Relaxed structures from a DFT study of interstitial H in amorphous In-Ga-Zn oxide (In:Ga:Zn = 2:1:3)

They can include metastable forms and reference structures, such as a clean host or a free molecule. Learned potentials proposed many of the starting structures, and made any amorphous part.

A periodic cell (Ga12HIn24O90Zn36, charge -1), relaxed in HSE06:
163
Lattice="12.6329 0 0 0 12.6329 0 0 0 12.6329" pbc="T T T"
In 5.458 2.894 0.034
O 8.268 6.196 0.009
Ga 8.888 4.496 0.089
In 6.345 12.047 0.09
Zn 8.517 9.326 0.156
Zn 11.548 9.856 0.274
Zn 11.024 7.082 0.399
In 1.85 8.398 0.435
Zn 10.817 0.478 0.483
Zn 1.513 1.73 0.513
O 3.463 2.108 0.525
Zn 4.228 5.694 0.505
Ga 0.692 5.063 0.611
O 1.714 10.792 0.696
O 12.157 1.842 0.784
O 2.248 6.087 0.924
O 5.429 7.107 0.908
O 8.191 11.058 0.964
O 5.583 10.29 1.092
O 12.503 8.352 1.196
O 6.296 1.097 1.339
Zn 3.606 10.773 1.357
O 11.277 11.392 1.491
O 5.081 4.205 1.7
O 9.404 3.921 1.766
In 8.03 2.253 1.852
O 9.515 0.828 2.012
O 7.994 8.668 2.012
In 8.277 6.672 2.073
O 2.968 8.915 2.118
Zn 0.581 11.645 2.125
O 0.068 4.348 2.203
O 10.406 6.469 2.23
Ga 9.465 11.584 2.155
O 1.413 0.797 2.425
Zn 3.715 2.82 2.378
Zn 4.657 8.006 2.416
Ga 6.8 9.976 2.489
Zn 0.125 2.312 2.684
Zn 2.295 5.756 2.908
Zn 11.819 7.721 2.934
Zn 5.673 0.207 3.121
O 3.919 11.649 3.105
In 10.899 4.576 3.306
Ga 5.436 5.093 3.314
O 7.148 11.577 3.31
O 7.215 5.582 3.376
O 4.184 6.438 3.443
O 2.863 4.068 3.577
O 1.018 7.093 3.648
Zn 1.659 8.971 3.59
O 4.535 1.643 3.69
O 5.577 9.159 3.737
O 0.8 10.659 3.772
O 7.892 2.244 3.903
O 9.854 11.582 3.938
In 2.759 0.567 4.106
O 11.396 2.306 4.076
In 9.702 1.157 4.234
O 10.991 8.8 4.178
O 1.598 2.169 4.835
In 4.109 10.421 4.78
In 11.615 10.686 4.771
O 9.619 4.553 4.929
O 5.608 4.263 4.957
In 7.701 4.066 5.07
O 12.096 5.194 5.117
Zn 3.766 7.065 5.215
Ga 0.787 6.355 5.35
O 2.802 8.796 5.277
In 7.806 11.494 5.288
Ga 2.656 3.663 5.41
Zn 5.621 1.963 5.476
Zn 6.376 8.569 5.489
Zn 9.691 8.626 5.547
O 7.997 9.467 5.524
O 5.961 12.565 5.571
O 2.509 5.678 5.803
O 3.108 11.982 5.845
In 12.601 1.782 5.932
O 12.203 12.389 5.944
O 9.113 0.276 6.017
O 3.97 2.614 6.236
O 5.326 7.207 6.332
O 5.137 9.918 6.562
O 10.816 10.047 6.642
O 7.19 2.582 6.68
In 10.66 5.02 6.676
Zn 5.549 5.292 6.656
O 0.541 7.575 6.667
O 10.052 7.11 6.81
Zn 1.388 11.881 6.881
O 7.5 5.432 6.968
Ga 1.985 8.677 6.994
O 11.575 3.072 7.052
O 1.87 3.792 7.332
In 5.049 11.84 7.343
Zn 11.534 8.375 7.432
Zn 10.846 11.868 7.432
Zn 8.143 0.96 7.565
O 1.233 10.156 7.613
O 1.388 1.006 7.7
Zn 8.389 7.04 7.808
Zn 2.74 5.513 7.909
In 3.145 2.136 8.004
O 3.083 7.761 8.175
In 5.109 8.354 8.184
O 6.971 12.08 8.243
O 4.584 4.73 8.267
Zn 0.295 3.825 8.39
In 7.489 3.842 8.354
O 9.553 4.012 8.35
O 9.832 0.55 8.584
Zn 10.572 2.298 8.559
O 7.15 8.319 8.6
O 4.551 0.595 8.802
O 11.888 5.435 8.805
O 12.09 11.918 9.063
O 11.937 8.418 9.326
O 5.077 10.191 9.338
O 7.547 2.028 9.435
Zn 0.373 10.14 9.417
Zn 0.594 0.834 9.486
In 7.325 10.29 9.565
O 9.378 10.265 9.57
Ga 6.298 0.639 9.709
O 12.232 2.533 9.695
O 9.244 6.911 9.728
Zn 10.174 5.227 9.768
O 2.131 5.68 9.805
O 2.782 2.463 9.965
O 6.934 5.001 10.048
Ga 5.099 5.215 9.952
O 5.066 7.059 10.097
In 0.235 6.678 10.152
Zn 10.185 8.639 10.181
O 2.201 10.928 10.187
Zn 3.107 7.514 10.301
In 10.394 11.958 10.336
In 7.398 6.981 10.681
Ga 3.873 10.444 10.704
O 7.09 11.986 10.848
Zn 2.478 4.091 10.88
Zn 8.636 2.242 10.992
O 1.425 8.022 11.119
In 3.502 0.959 11.162
O 5.498 1.509 11.186
O 9.961 4.03 11.309
O 12.256 10.671 11.338
O 10.25 1.333 11.428
O 7.165 8.912 11.422
O 1.383 0.606 11.455
O 4.394 4.525 11.537
In 11.739 2.905 11.657
Ga 1.232 11.415 11.678
O 3.739 8.942 11.774
H 9.928 11.626 12.034
O 4.232 11.783 11.978
O 12.125 5.851 12.052
O 1.102 3.624 12.172
O 10.182 8.6 12.19
Zn 5.519 8.662 12.433
O 7.612 3.102 12.54

A periodic cell (Ga12HIn24O90Zn36, charge -1), relaxed in r2SCAN:
163
Lattice="12.6329 0 0 0 12.6329 0 0 0 12.6329" pbc="T T T"
O 8.469 6.241 0.049
Zn 8.5 9.514 0.107
In 6.388 12.098 0.09
Ga 8.969 4.496 0.175
In 1.795 8.452 0.35
O 3.377 2.073 0.381
Zn 4.165 5.756 0.367
Zn 10.808 7.084 0.41
Zn 1.456 1.722 0.517
Ga 0.635 5.117 0.527
Zn 11.423 9.97 0.465
O 1.655 10.805 0.627
O 8.408 11.359 0.703
O 2.203 6.163 0.808
O 5.457 7.109 0.779
Zn 10.721 0.596 0.931
O 12.134 1.922 0.912
O 5.581 10.325 1.026
O 12.458 8.413 1.173
O 6.256 1.169 1.3
Zn 3.576 10.846 1.298
O 4.827 4.204 1.492
O 11.301 11.527 1.623
O 9.569 3.796 1.777
O 7.928 8.782 1.878
In 7.866 2.434 1.999
O 2.996 8.963 2.027
Zn 0.575 11.678 2.126
Zn 3.616 2.722 2.195
O 0.223 4.44 2.227
In 8.091 6.759 2.168
O 10.348 6.488 2.326
Zn 4.639 7.978 2.292
O 1.49 0.794 2.417
O 9.34 0.909 2.417
Ga 9.008 11.695 2.435
Ga 6.667 9.952 2.503
Zn 0.273 2.361 2.803
O 7.045 5.059 2.766
Zn 2.261 5.712 2.799
Zn 11.894 7.692 2.859
Zn 5.721 0.235 3.131
O 3.991 11.637 3.085
Ga 5.162 4.899 3.211
O 7.205 11.562 3.189
In 10.96 4.54 3.283
O 4.171 6.465 3.345
O 4.559 1.722 3.545
O 3.114 4.117 3.506
Zn 1.71 8.934 3.508
O 1.073 7.06 3.576
O 5.593 9.06 3.735
O 0.831 10.599 3.724
O 9.773 10.794 3.819
O 7.526 2.491 4.032
In 2.858 0.635 4.102
O 11.421 2.316 4.086
O 8.061 7.012 4.398
In 9.439 1.73 4.531
O 11.378 8.441 4.514
O 1.562 2.322 4.665
In 4.138 10.352 4.748
In 11.645 10.554 4.697
In 7.697 4.809 4.83
Zn 9.759 7.628 4.932
O 9.608 4.113 4.971
O 5.62 4.476 4.989
O 11.992 5.276 5.077
Zn 3.857 7.049 5.149
O 2.806 8.744 5.222
Zn 5.786 2.315 5.331
Ga 2.677 3.744 5.339
Ga 0.74 6.412 5.292
Zn 6.801 8.391 5.263
H 6.849 0.058 5.434
O 5.881 0.162 5.405
In 8.568 10.578 5.57
O 8.918 0.117 5.75
O 2.489 5.696 5.716
O 3.17 12.015 5.793
In 0.019 1.746 5.876
O 12.262 12.325 5.854
O 3.962 2.614 6.078
O 5.429 7.3 6.249
O 5.122 10.013 6.55
O 10.596 10.16 6.581
In 10.669 4.904 6.717
Zn 5.542 5.406 6.738
O 0.521 7.523 6.719
O 7.139 2.405 6.838
O 10.056 6.974 6.79
Zn 1.457 11.882 6.796
Ga 1.982 8.64 6.928
O 7.512 5.446 6.992
O 11.604 3.004 7.054
Zn 11.407 8.414 7.241
In 5.05 11.939 7.243
O 1.85 3.835 7.317
Zn 8.165 0.821 7.443
Zn 11.032 11.893 7.402
O 1.217 10.15 7.481
O 1.438 1.036 7.567
Zn 8.415 7.06 7.836
In 3.221 2.237 7.93
Zn 2.676 5.58 7.866
O 3.109 7.745 8.099
In 5.149 8.445 8.076
O 4.525 4.705 8.228
O 6.946 12.087 8.213
In 7.494 3.767 8.343
Zn 0.308 3.76 8.436
O 9.562 3.995 8.381
O 9.869 0.492 8.456
Zn 10.502 2.275 8.524
O 7.215 8.405 8.549
O 4.558 0.681 8.722
O 11.874 5.361 8.843
O 12.201 11.91 9.025
O 11.858 8.501 9.182
Zn 0.423 10.095 9.299
Zn 0.708 0.877 9.398
O 5.018 10.208 9.351
O 7.665 2.015 9.547
In 7.28 10.332 9.582
Ga 6.314 0.712 9.655
O 12.133 2.428 9.683
Zn 10.167 5.176 9.842
O 2.094 5.737 9.783
O 9.293 6.915 9.756
O 9.353 10.368 9.834
O 2.59 2.422 9.873
Ga 5.094 5.271 9.884
O 6.931 5.025 10.017
O 5.068 7.112 10.014
In 0.166 6.739 10.091
Zn 3.082 7.547 10.226
Zn 10.211 8.688 10.226
O 2.064 10.927 10.2
In 10.479 12.026 10.305
In 7.44 6.975 10.74
Ga 3.781 10.462 10.687
Zn 2.426 4.096 10.803
O 7.042 12.047 10.814
O 1.342 8.161 10.979
In 3.44 0.969 11.109
O 5.421 1.604 11.065
Zn 8.651 2.168 11.148
O 9.965 3.89 11.348
O 1.274 0.648 11.436
O 4.324 4.548 11.415
O 7.164 8.941 11.396
O 11.946 10.909 11.467
O 10.181 1.037 11.648
In 11.737 2.742 11.672
O 3.684 8.928 11.731
Ga 1.04 11.467 11.66
O 4.178 11.803 11.949
O 12.028 5.953 12.045
O 1.033 3.657 12.103
O 10.162 8.696 12.222
Zn 5.492 8.711 12.351
In 5.449 2.947 12.568
O 7.62 3.168 12.608

A periodic cell (Ga12HIn24O90Zn36, charge -1), relaxed in HSE06:
163
Lattice="12.6329 0 0 0 12.6329 0 0 0 12.6329" pbc="T T T"
O 8.441 6.204 0.086
Zn 8.486 9.498 0.098
In 6.39 12.082 0.088
Ga 8.973 4.473 0.206
O 3.376 2.095 0.387
Zn 4.158 5.734 0.372
Zn 10.876 7.108 0.423
In 1.791 8.446 0.352
Zn 1.45 1.714 0.508
Ga 0.636 5.093 0.539
Zn 11.427 9.97 0.45
O 1.641 10.799 0.625
O 8.4 11.344 0.697
O 2.196 6.135 0.825
O 5.417 7.116 0.756
Zn 10.714 0.579 0.894
O 12.121 1.91 0.881
O 5.584 10.317 1.007
O 12.461 8.411 1.185
O 6.255 1.149 1.289
Zn 3.573 10.828 1.283
O 4.865 4.194 1.502
O 11.28 11.521 1.611
O 9.554 3.783 1.805
O 7.916 8.773 1.875
In 7.871 2.389 1.987
O 2.977 8.949 2.018
Zn 0.557 11.667 2.124
Zn 3.64 2.736 2.207
O 0.18 4.409 2.221
In 8.145 6.776 2.206
O 10.359 6.479 2.319
Zn 4.635 7.98 2.285
O 1.463 0.8 2.414
O 9.342 0.894 2.401
Ga 9.015 11.681 2.421
Ga 6.662 9.951 2.491
Zn 0.224 2.344 2.788
O 7.057 5.12 2.788
Zn 2.283 5.727 2.812
Zn 11.893 7.68 2.881
Zn 5.71 0.224 3.131
O 3.98 11.624 3.077
Ga 5.193 4.923 3.207
O 7.207 11.557 3.167
In 10.948 4.539 3.295
O 4.18 6.467 3.348
O 3.111 4.121 3.511
Zn 1.704 8.935 3.512
O 4.539 1.703 3.551
O 1.071 7.054 3.591
O 5.582 9.074 3.723
O 0.801 10.591 3.721
O 9.782 10.816 3.823
O 7.54 2.487 4.005
In 2.84 0.626 4.073
O 11.401 2.311 4.103
O 8.082 7.028 4.421
In 9.428 1.712 4.51
O 11.369 8.453 4.516
O 1.571 2.306 4.686
In 4.131 10.36 4.744
In 11.636 10.552 4.709
In 7.704 4.837 4.834
O 9.599 4.134 4.969
O 5.643 4.481 4.979
Zn 9.764 7.649 5.001
O 11.973 5.294 5.081
Zn 3.847 7.054 5.15
O 2.805 8.756 5.218
Zn 5.794 2.328 5.343
Ga 2.688 3.735 5.338
Ga 0.74 6.403 5.303
Zn 6.794 8.405 5.262
H 6.865 0.075 5.427
O 5.9 0.176 5.401
In 8.567 10.59 5.555
O 8.906 0.124 5.736
O 2.484 5.688 5.719
O 3.159 12.029 5.758
O 12.258 12.339 5.848
In 0.02 1.751 5.878
O 3.981 2.65 6.106
O 5.42 7.313 6.245
O 5.085 10.041 6.547
O 10.599 10.159 6.582
In 10.651 4.9 6.708
Zn 5.556 5.42 6.732
O 0.532 7.528 6.715
O 7.164 2.422 6.836
O 10.06 6.964 6.834
Zn 1.459 11.882 6.771
Ga 1.988 8.645 6.926
O 11.614 3.019 7.044
O 7.517 5.446 7.005
In 5.078 11.956 7.223
O 1.857 3.826 7.324
Zn 11.419 8.406 7.264
Zn 8.165 0.821 7.441
Zn 11.036 11.898 7.393
O 1.214 10.152 7.467
O 1.432 1.029 7.569
In 3.203 2.212 7.921
Zn 2.696 5.563 7.872
Zn 8.393 7.07 7.872
O 3.12 7.77 8.098
In 5.153 8.467 8.068
O 4.545 4.741 8.232
O 6.949 12.091 8.216
In 7.506 3.768 8.344
O 9.876 0.503 8.445
Zn 0.305 3.774 8.432
O 9.568 3.997 8.381
O 7.219 8.507 8.422
Zn 10.523 2.28 8.517
O 4.573 0.685 8.687
O 11.879 5.365 8.878
O 12.19 11.912 9.025
O 11.863 8.492 9.208
Zn 0.418 10.103 9.281
Zn 0.711 0.87 9.401
O 5.019 10.203 9.36
O 7.649 2.019 9.549
In 7.278 10.325 9.569
Ga 6.304 0.708 9.653
O 12.142 2.428 9.686
Zn 10.164 5.181 9.842
O 2.101 5.732 9.782
O 9.257 6.916 9.78
O 2.614 2.41 9.871
Ga 5.106 5.291 9.886
O 9.341 10.38 9.864
O 6.937 5.021 10.026
O 5.087 7.124 10.014
In 0.184 6.728 10.108
Zn 3.093 7.555 10.216
Zn 10.2 8.692 10.233
O 2.052 10.909 10.198
In 10.479 12.027 10.291
Ga 3.776 10.475 10.677
Zn 2.44 4.085 10.802
O 7 12.027 10.809
In 7.471 6.902 10.857
O 1.353 8.126 11.005
In 3.443 0.985 11.137
O 5.415 1.608 11.063
Zn 8.645 2.175 11.142
O 1.294 0.635 11.434
O 9.968 3.894 11.369
O 4.342 4.546 11.412
O 7.173 8.892 11.374
O 11.944 10.93 11.466
O 10.175 1.033 11.617
In 11.735 2.744 11.661
O 3.672 8.947 11.721
Ga 1.043 11.46 11.655
O 4.162 11.81 11.942
O 1.026 3.65 12.096
O 12.047 5.946 12.053
O 10.16 8.685 12.231
Zn 5.481 8.7 12.311
In 5.453 2.943 12.564
O 7.622 3.151 12.622

A periodic cell (Ga12In24O90Zn36), relaxed in r2SCAN:
162
Lattice="12.6329 0 0 0 12.6329 0 0 0 12.6329" pbc="T T T"
O 8.623 6.217 0.018
Ga 8.966 4.46 0.178
O 3.446 2.146 0.358
Zn 4.133 5.732 0.421
Zn 11.477 9.91 0.415
Zn 1.501 1.764 0.48
Zn 10.51 7.008 0.492
In 1.735 8.469 0.505
Ga 0.628 5.106 0.589
O 1.665 10.833 0.597
O 8.381 11.36 0.597
O 5.383 7.132 0.692
O 2.191 6.162 0.821
Zn 10.834 0.656 0.852
O 12.195 1.981 0.863
O 5.605 10.33 0.97
Zn 3.596 10.824 1.238
O 6.213 1.052 1.347
O 12.47 8.556 1.431
O 5.139 4.202 1.563
O 11.22 11.517 1.562
O 9.524 3.767 1.782
O 7.991 8.804 1.803
In 7.872 2.253 1.857
Zn 0.56 11.697 2.045
O 2.966 8.999 2.103
Zn 3.904 2.64 2.192
Zn 4.61 7.989 2.225
Ga 9.22 11.647 2.21
O 1.51 0.805 2.34
O 9.421 0.904 2.294
O 0.195 4.454 2.259
Ga 6.696 9.928 2.433
O 10.374 6.569 2.494
Zn 2.237 5.676 2.794
Zn 0.549 2.5 2.874
In 8.408 7.188 2.974
O 4.02 11.578 3.048
Ga 5.454 5.139 3.138
Zn 11.839 7.779 3.097
Zn 5.774 0.128 3.191
O 2.822 3.887 3.198
In 10.945 4.542 3.231
O 4.127 6.413 3.239
O 7.316 11.484 3.189
O 7.25 5.542 3.331
O 1.063 7.047 3.643
Zn 1.589 8.985 3.568
O 5.582 9.026 3.634
O 4.542 1.582 3.673
O 0.898 10.781 3.731
O 9.772 11.117 3.847
O 7.529 2.355 3.888
In 2.785 0.436 4.037
O 11.593 2.376 4.046
In 9.61 1.82 4.306
O 11.494 8.712 4.73
In 4.119 10.262 4.687
In 11.635 10.771 4.655
O 1.681 2.154 4.762
O 8.222 8.19 4.802
O 9.541 4.026 4.854
O 5.365 4.396 4.853
Ga 2.997 3.589 5.025
O 11.908 5.263 5.04
In 7.498 4.19 5.062
Zn 3.729 6.944 5.058
O 2.77 8.687 5.237
Ga 0.816 6.152 5.266
In 8.19 11.501 5.259
Zn 5.721 1.872 5.383
Zn 6.482 8.433 5.446
O 6.201 12.517 5.411
O 2.539 5.406 5.506
Zn 9.846 8.607 5.76
O 3.208 11.883 5.823
O 9.271 0.583 5.878
In 0.052 1.752 5.927
O 12.214 12.317 5.961
O 4.043 2.582 6.162
O 5.21 7.181 6.263
O 5.354 9.882 6.355
O 9.683 10.466 6.449
In 10.502 4.805 6.549
Zn 5.392 5.295 6.649
O 7.137 2.616 6.666
O 0.748 7.126 6.823
Zn 1.449 11.83 6.841
O 7.41 5.43 6.938
O 10.059 6.893 6.872
Ga 1.935 8.557 6.932
O 11.615 3.059 7.056
In 5.117 11.836 7.179
Zn 10.709 11.939 7.323
O 1.08 10.05 7.378
Zn 8.139 1.006 7.452
O 1.441 1.004 7.603
O 1.833 3.945 7.609
Zn 8.325 7.034 7.81
Zn 11.7 7.296 7.776
In 3.165 2.288 7.96
Zn 2.628 5.643 8.012
In 5.11 8.377 8.087
O 7.032 12.107 8.103
O 3.063 7.747 8.179
O 7.206 8.559 8.164
O 9.522 4.021 8.334
O 4.534 4.707 8.277
In 7.422 3.845 8.372
Zn 10.512 2.293 8.501
Zn 0.219 3.87 8.512
O 9.773 0.565 8.578
O 4.606 0.662 8.644
O 12.074 11.862 8.91
O 11.87 5.527 9.007
O 4.95 10.274 9.126
Zn 0.319 10.091 9.208
O 11.917 8.394 9.328
Zn 0.616 0.793 9.374
O 7.568 2.036 9.443
In 7.357 10.302 9.397
Ga 6.288 0.644 9.594
O 12.136 2.428 9.666
O 9.184 6.933 9.705
Zn 10.092 5.207 9.821
O 9.383 10.331 9.849
O 2.784 2.474 9.95
Ga 5.101 5.327 9.901
O 2.137 5.846 9.992
O 5.151 7.157 9.988
O 6.924 4.984 10.112
O 2.015 10.91 10.083
Zn 10.189 8.641 10.22
Zn 3.073 7.615 10.328
In 10.458 12.02 10.31
In 0.199 6.721 10.46
Ga 3.762 10.487 10.533
O 7.009 11.933 10.694
Zn 2.462 4.117 10.827
Zn 8.662 2.17 11.015
In 7.489 6.87 10.951
In 3.477 0.963 11.127
O 5.537 1.431 11.175
O 1.314 8.252 11.173
O 9.945 3.882 11.296
O 7.185 8.906 11.278
O 1.3 0.641 11.379
O 4.372 4.583 11.453
O 11.957 10.94 11.458
O 10.167 1.058 11.615
In 11.74 2.774 11.643
O 3.729 8.993 11.623
Ga 1.074 11.444 11.598
O 4.145 11.761 11.872
O 1.022 3.72 12.073
O 10.187 8.671 12.218
O 11.941 5.976 12.258
Zn 5.511 8.733 12.257
In 5.477 3.005 12.457
O 7.633 3.115 12.544
Zn 8.498 9.526 12.618
In 6.336 12.119 12.599
